Relaxed surfaces of ScGe3Te6 (P312)

Miller indices refer to the conventional cell with roughly a = 7.0 Å, c = 7.3 Å. A slab's termination, or an adsorbate's site, needn't be the most stable one. Unless it was free, the lattice is the bulk crystal's, which may come from another functional.

A (0001) slab (6 Ge, 2 Sc and 12 Te atoms), relaxed in r2SCAN:
20
Lattice="7.114 0 0 -3.557 6.1609 0 0 0 25.9234" pbc="T T F"
Te 1.251 2.169 7.455
Te -2.304 3.994 7.455
Te 1.054 6.16 7.455
Ge 0 0 8.099
Ge 3.557 2.054 9.295
Sc 0 4.107 9.307
Ge 0 0 10.512
Te -1.247 2.167 11.156
Te 2.304 3.998 11.156
Te -1.057 6.157 11.156
Te 1.247 2.167 14.767
Te -2.304 3.998 14.767
Te 1.057 6.157 14.767
Ge 0 0 15.412
Ge 3.557 2.054 16.629
Sc 0 4.107 16.616
Ge 0 0 17.824
Te -1.251 2.169 18.468
Te 2.304 3.994 18.468
Te -1.054 6.16 18.468
